Relaxed structures: Fm-3m BaS(100) on P-3m1 Tm2O2S(0001)

3 cells of BaS(100) on 5 of Tm2O2S(0001), with [001] along [1-100]; the film is strained by +0.5% and −3.3% in the plane and +0.8% along its normal. The learned potential PET-MAD placed the film on the substrate, for up to three pairs of terminations. DFT then relaxed up to 6 Å on each side of the interface, with the rest of the substrate held and the rest of the film rigid, and the same atoms of each slab alone.

The interface (18 Ba, 30 O, 33 S and 30 Tm atoms), relaxed in r2SCAN+rVV10:
111
Lattice="0 6.418 0 -9.2636 -3.209 0 0 0 50.4" pbc="T T F"
O -5.559 -1.069 6.7
O -7.411 2.14 6.7
O -3.706 2.14 6.7
O -0.001 2.14 6.7
O -1.853 5.349 6.7
Tm -7.412 -2.139 7.321
Tm -5.56 1.07 7.321
Tm -1.854 1.07 7.321
Tm -3.707 4.279 7.321
Tm -0.002 4.279 7.321
S -7.412 0.001 9.221
S -3.707 0.001 9.221
S -0.001 0.001 9.221
S -5.559 3.21 9.221
S -1.854 3.21 9.221
Tm -5.56 -1.07 11.11
Tm -7.413 2.139 11.11
Tm -3.708 2.139 11.11
Tm -0.002 2.139 11.11
Tm -1.855 5.348 11.11
O -7.411 -2.139 11.73
O -5.558 1.07 11.73
O -1.853 1.07 11.73
O -3.705 4.279 11.73
O 0 4.279 11.73
O -5.558 -1.07 13.403
O -7.411 2.139 13.403
O -3.705 2.139 13.403
O 0 2.139 13.403
O -1.853 5.348 13.403
Tm -7.411 -2.139 13.968
Tm -5.558 1.07 13.968
Tm -1.853 1.07 13.968
Tm -3.705 4.279 13.968
Tm 0 4.279 13.968
S -7.411 0 15.803
S -3.705 0 15.803
S 0 0 15.803
S -5.558 3.209 15.803
S -1.853 3.209 15.803
Tm -5.558 -1.07 17.639
Tm -7.411 2.139 17.639
Tm -3.705 2.139 17.639
Tm 0 2.139 17.639
Tm -1.853 5.348 17.639
O -7.411 -2.139 18.204
O -5.558 1.07 18.204
O -1.853 1.07 18.204
O -3.705 4.279 18.204
O 0 4.279 18.204
O -9.255 -1.064 19.875
O -5.572 -1.076 19.876
O -7.419 2.145 19.875
O -3.705 2.13 19.878
O -1.839 5.343 19.875
Tm -5.581 1.065 20.429
Tm -1.829 1.065 20.43
Tm -3.704 4.266 20.413
Tm -7.426 -2.133 20.458
Tm -9.249 1.076 20.459
S -3.703 -0.04 22.174
S -5.627 3.192 22.251
S -1.783 3.195 22.255
S -9.238 -3.184 22.373
S -7.437 0.025 22.369
Tm -3.705 2.114 23.822
Tm -5.506 -1.081 23.991
Tm -1.905 5.338 24.007
Tm -7.331 2.136 24.442
Tm -0.072 2.135 24.45
O -3.708 4.164 24.536
O -5.402 1.013 24.677
O -2.008 1.02 24.687
O -7.322 -2.051 24.862
O -0.081 4.37 24.867
Ba -3.677 1.876 27.301
S -6.845 1.972 27.346
S -0.515 1.969 27.345
Ba -6.736 -1.307 27.486
Ba -0.619 5.11 27.497
S -3.674 -1.229 27.605
Ba -6.752 1.901 30.61
S -3.676 1.905 30.572
Ba -0.601 1.9 30.612
S -6.784 -1.313 30.662
Ba -3.677 5.111 30.661
S -0.569 5.103 30.668
Ba -6.764 -1.308 33.847
S -6.764 1.901 33.847
Ba -3.676 1.901 33.847
S -0.589 1.901 33.847
S -3.676 5.11 33.847
Ba -0.589 5.11 33.847
S -6.764 -1.308 37.066
Ba -6.764 1.901 37.066
S -3.676 1.901 37.066
Ba -0.589 1.901 37.066
Ba -3.676 5.11 37.066
S -0.589 5.11 37.066
Ba -6.761 -1.305 40.287
S -6.76 1.903 40.297
Ba -3.674 1.904 40.287
S -0.585 1.903 40.297
S -3.673 5.112 40.297
Ba -0.586 5.113 40.287
S -6.76 -1.31 43.438
S -3.672 1.899 43.438
S -0.584 5.109 43.438
Ba -6.761 1.898 43.452
Ba -0.585 1.898 43.452
Ba -3.673 5.107 43.452

The strained slab of Fm-3m BaS(100) alone (18 Ba and 18 S atoms), relaxed in r2SCAN+rVV10:
36
Lattice="0 6.418 0 -9.2636 -3.209 0 0 0 30.24" pbc="T T F"
Ba -6.75 -1.352 7.125
S -6.751 1.861 7.138
Ba -3.664 1.857 7.125
S -0.576 1.863 7.135
S -3.663 5.071 7.137
Ba -0.576 5.065 7.122
S -6.758 -1.345 10.282
Ba -6.758 1.861 10.288
S -3.669 1.863 10.28
Ba -0.583 1.863 10.285
Ba -3.671 5.071 10.285
S -0.581 5.074 10.28
Ba -6.757 -1.348 13.513
S -6.757 1.861 13.513
Ba -3.669 1.861 13.513
S -0.581 1.861 13.513
S -3.669 5.07 13.513
Ba -0.581 5.07 13.513
S -6.757 -1.348 16.731
Ba -6.757 1.861 16.731
S -3.669 1.861 16.731
Ba -0.581 1.861 16.731
Ba -3.669 5.07 16.731
S -0.581 5.07 16.731
Ba -6.754 -1.344 19.953
S -6.753 1.863 19.963
Ba -3.666 1.865 19.953
S -0.578 1.863 19.963
S -3.665 5.072 19.963
Ba -0.578 5.074 19.953
S -6.753 -1.349 23.103
Ba -6.753 1.858 23.118
S -3.665 1.86 23.103
Ba -0.578 1.859 23.118
Ba -3.666 5.067 23.118
S -0.577 5.069 23.103
